Relaxed surfaces of Fe2Co5 (C2/m)

Miller indices refer to the conventional cell with roughly a = 8.9 Å, b = 2.8 Å, c = 6.4 Å, beta = 98.2°. A slab's termination, or an adsorbate's site, needn't be the most stable one. Unless it was free, the lattice is the bulk crystal's, which may come from another functional.

A (112) slab (25 Co and 10 Fe atoms, net moment 76.3 μB), relaxed in r2SCAN:
35
Lattice="4.6836 0 0 0.823 8.4164 0 0 0 22.116" pbc="T T F"
Fe 5.089 4.219 7.048
Fe 2.1 7.789 7.031
Co 0.828 1.794 7.145
Co 2.952 2.973 7.129
Co 3.429 0.62 7.152
Co 2.544 5.39 7.157
Co 4.641 6.635 7.157
Co 1.675 3.613 9.043
Co 3.358 7.229 9.048
Co 2.127 1.193 9.062
Fe 4.25 2.411 9.06
Co 3.828 4.809 9.058
Fe 1.253 6.008 9.056
Co 0.833 8.409 9.056
Fe 3.407 0.608 11.054
Co 0.844 1.802 11.06
Co 2.972 3.016 11.056
Fe 5.092 4.211 11.062
Co 2.527 5.422 11.052
Co 4.661 6.617 11.058
Co 2.111 7.813 11.064
Co 4.672 0.009 13.058
Co 2.141 1.206 13.073
Fe 4.25 2.407 13.056
Co 1.688 3.626 13.054
Co 3.806 4.826 13.06
Co 1.281 6.005 13.068
Fe 3.386 7.226 13.06
Co 0.863 1.845 14.987
Co 2.988 3.024 14.971
Co 5.071 4.198 14.964
Co 4.682 6.6 14.959
Co 2.095 7.845 14.959
Fe 3.411 0.599 15.068
Fe 2.539 5.445 15.085

A (112) slab with O added as an adsorbate (50 Co, 20 Fe and 1 O atoms, net moment 152.7 μB), relaxed in r2SCAN with the first 42 atoms held:
71
Lattice="-3.8606 8.4164 0 -9.3672 0 0 0 0 22.116" pbc="T T F"
Fe -8.962 4.219 5.798
Fe -4.278 4.219 5.798
Fe -11.951 7.789 5.781
Fe -7.267 7.789 5.781
Co -5.939 0.62 5.902
Co -1.255 0.62 5.902
Co -8.539 1.794 5.895
Co -3.855 1.794 5.895
Co -6.415 2.973 5.879
Co -1.731 2.973 5.879
Co -11.507 5.39 5.907
Co -6.823 5.39 5.907
Co -9.41 6.635 5.907
Co -4.726 6.635 5.907
Co -7.24 1.193 7.812
Co -2.556 1.193 7.812
Fe -9.801 2.411 7.81
Fe -5.117 2.411 7.81
Co -7.692 3.613 7.793
Co -3.009 3.613 7.793
Co -10.223 4.809 7.808
Co -5.539 4.809 7.808
Fe -8.114 6.008 7.806
Fe -3.431 6.008 7.806
Co -10.692 7.229 7.798
Co -6.009 7.229 7.798
Co -13.218 8.409 7.806
Co -8.534 8.409 7.806
Fe -5.96 0.608 9.804
Fe -1.276 0.608 9.804
Co -8.524 1.802 9.81
Co -3.84 1.802 9.81
Co -6.395 3.016 9.806
Co -1.711 3.016 9.806
Fe -8.959 4.211 9.812
Fe -4.275 4.211 9.812
Co -11.523 5.422 9.802
Co -6.84 5.422 9.802
Co -9.39 6.617 9.808
Co -4.706 6.617 9.808
Co -11.939 7.813 9.814
Co -7.256 7.813 9.814
Co -4.687 0.004 11.799
Co -0.01 0.024 11.815
Co -7.226 1.228 11.845
Co -2.531 1.198 11.814
Fe -9.788 2.41 11.83
Fe -5.107 2.4 11.794
Co -7.694 3.628 11.779
Co -2.996 3.623 11.777
Co -10.249 4.83 11.809
Co -5.57 4.814 11.828
Co -8.08 5.994 11.832
Co -3.412 6.014 11.813
Fe -10.675 7.237 11.797
Fe -5.981 7.209 11.818
Co -3.805 1.828 13.72
Co -1.731 3.034 13.711
Co -4.235 4.208 13.686
Co -9.393 6.626 13.689
Co -4.697 6.601 13.717
Co -7.267 7.82 13.71
Co -11.946 7.88 13.707
Fe -5.926 0.584 13.797
Fe -1.276 0.613 13.806
Co -8.488 1.885 13.816
Co -6.246 2.961 13.769
Co -9.13 4.285 13.793
Fe -11.533 5.482 13.823
Fe -6.83 5.416 13.921
O -7.636 3.733 14.765

A (112) slab with O added as an adsorbate (50 Co, 20 Fe and 1 O atoms, net moment 152.8 μB), relaxed in r2SCAN with the first 42 atoms held:
71
Lattice="-3.8606 8.4164 0 -9.3672 0 0 0 0 22.116" pbc="T T F"
Fe -8.962 4.219 5.798
Fe -4.278 4.219 5.798
Fe -11.951 7.789 5.781
Fe -7.267 7.789 5.781
Co -5.939 0.62 5.902
Co -1.255 0.62 5.902
Co -8.539 1.794 5.895
Co -3.855 1.794 5.895
Co -6.415 2.973 5.879
Co -1.731 2.973 5.879
Co -11.507 5.39 5.907
Co -6.823 5.39 5.907
Co -9.41 6.635 5.907
Co -4.726 6.635 5.907
Co -7.24 1.193 7.812
Co -2.556 1.193 7.812
Fe -9.801 2.411 7.81
Fe -5.117 2.411 7.81
Co -7.692 3.613 7.793
Co -3.009 3.613 7.793
Co -10.223 4.809 7.808
Co -5.539 4.809 7.808
Fe -8.114 6.008 7.806
Fe -3.431 6.008 7.806
Co -10.692 7.229 7.798
Co -6.009 7.229 7.798
Co -13.218 8.409 7.806
Co -8.534 8.409 7.806
Fe -5.96 0.608 9.804
Fe -1.276 0.608 9.804
Co -8.524 1.802 9.81
Co -3.84 1.802 9.81
Co -6.395 3.016 9.806
Co -1.711 3.016 9.806
Fe -8.959 4.211 9.812
Fe -4.275 4.211 9.812
Co -11.523 5.422 9.802
Co -6.84 5.422 9.802
Co -9.39 6.617 9.808
Co -4.706 6.617 9.808
Co -11.939 7.813 9.814
Co -7.256 7.813 9.814
Co -4.703 0.02 11.822
Co -0.011 0.005 11.799
Co -7.216 1.206 11.834
Co -2.544 1.212 11.824
Fe -9.799 2.407 11.789
Fe -5.117 2.407 11.797
Co -7.677 3.628 11.803
Co -3.003 3.622 11.82
Co -10.245 4.828 11.798
Co -5.556 4.818 11.829
Co -8.089 6.008 11.808
Co -3.403 6.003 11.81
Fe -10.662 7.236 11.82
Fe -5.982 7.226 11.792
Co -8.551 1.834 13.706
Co -1.694 3.001 13.708
Co -8.99 4.191 13.703
Co -9.366 6.587 13.705
Co -4.704 6.595 13.701
Co -11.97 7.838 13.71
Co -7.25 7.813 13.683
Fe -1.265 0.586 13.807
Co -3.771 1.802 13.827
Co -6.433 3.026 13.795
Co -4.263 4.253 13.756
Fe -11.505 5.433 13.823
Fe -6.841 5.439 13.816
Fe -5.99 0.541 13.913
O -5.279 2.059 14.903

A (112) slab (50 Co and 20 Fe atoms, net moment 152.7 μB), relaxed in r2SCAN with the first 42 atoms held:
70
Lattice="-3.8606 8.4164 0 -9.3672 0 0 0 0 22.116" pbc="T T F"
Fe -8.962 4.219 5.798
Fe -4.278 4.219 5.798
Fe -11.951 7.789 5.781
Fe -7.267 7.789 5.781
Co -5.939 0.62 5.902
Co -1.255 0.62 5.902
Co -8.539 1.794 5.895
Co -3.855 1.794 5.895
Co -6.415 2.973 5.879
Co -1.731 2.973 5.879
Co -11.507 5.39 5.907
Co -6.823 5.39 5.907
Co -9.41 6.635 5.907
Co -4.726 6.635 5.907
Co -7.24 1.193 7.812
Co -2.556 1.193 7.812
Fe -9.801 2.411 7.81
Fe -5.117 2.411 7.81
Co -7.692 3.613 7.793
Co -3.009 3.613 7.793
Co -10.223 4.809 7.808
Co -5.539 4.809 7.808
Fe -8.114 6.008 7.806
Fe -3.431 6.008 7.806
Co -10.692 7.229 7.798
Co -6.009 7.229 7.798
Co -13.218 8.409 7.806
Co -8.534 8.409 7.806
Fe -5.96 0.608 9.804
Fe -1.276 0.608 9.804
Co -8.524 1.802 9.81
Co -3.84 1.802 9.81
Co -6.395 3.016 9.806
Co -1.711 3.016 9.806
Fe -8.959 4.211 9.812
Fe -4.275 4.211 9.812
Co -11.523 5.422 9.802
Co -6.84 5.422 9.802
Co -9.39 6.617 9.808
Co -4.706 6.617 9.808
Co -11.939 7.813 9.814
Co -7.256 7.813 9.814
Co -4.698 0.008 11.811
Co -0.013 0.006 11.808
Co -7.225 1.203 11.825
Co -2.545 1.203 11.826
Fe -9.803 2.405 11.805
Fe -5.119 2.405 11.813
Co -7.679 3.623 11.807
Co -2.997 3.622 11.806
Co -10.246 4.824 11.811
Co -5.561 4.823 11.812
Co -8.088 6.004 11.818
Co -3.403 6.001 11.819
Fe -10.666 7.224 11.812
Fe -5.981 7.223 11.81
Co -8.508 1.842 13.736
Co -3.819 1.837 13.749
Co -6.385 3.023 13.732
Co -1.698 3.015 13.721
Co -8.983 4.193 13.718
Co -4.298 4.192 13.718
Co -9.369 6.595 13.712
Co -4.686 6.595 13.71
Co -11.958 7.843 13.714
Co -7.273 7.841 13.711
Fe -5.959 0.594 13.823
Fe -1.275 0.594 13.824
Fe -11.513 5.44 13.839
Fe -6.828 5.44 13.839
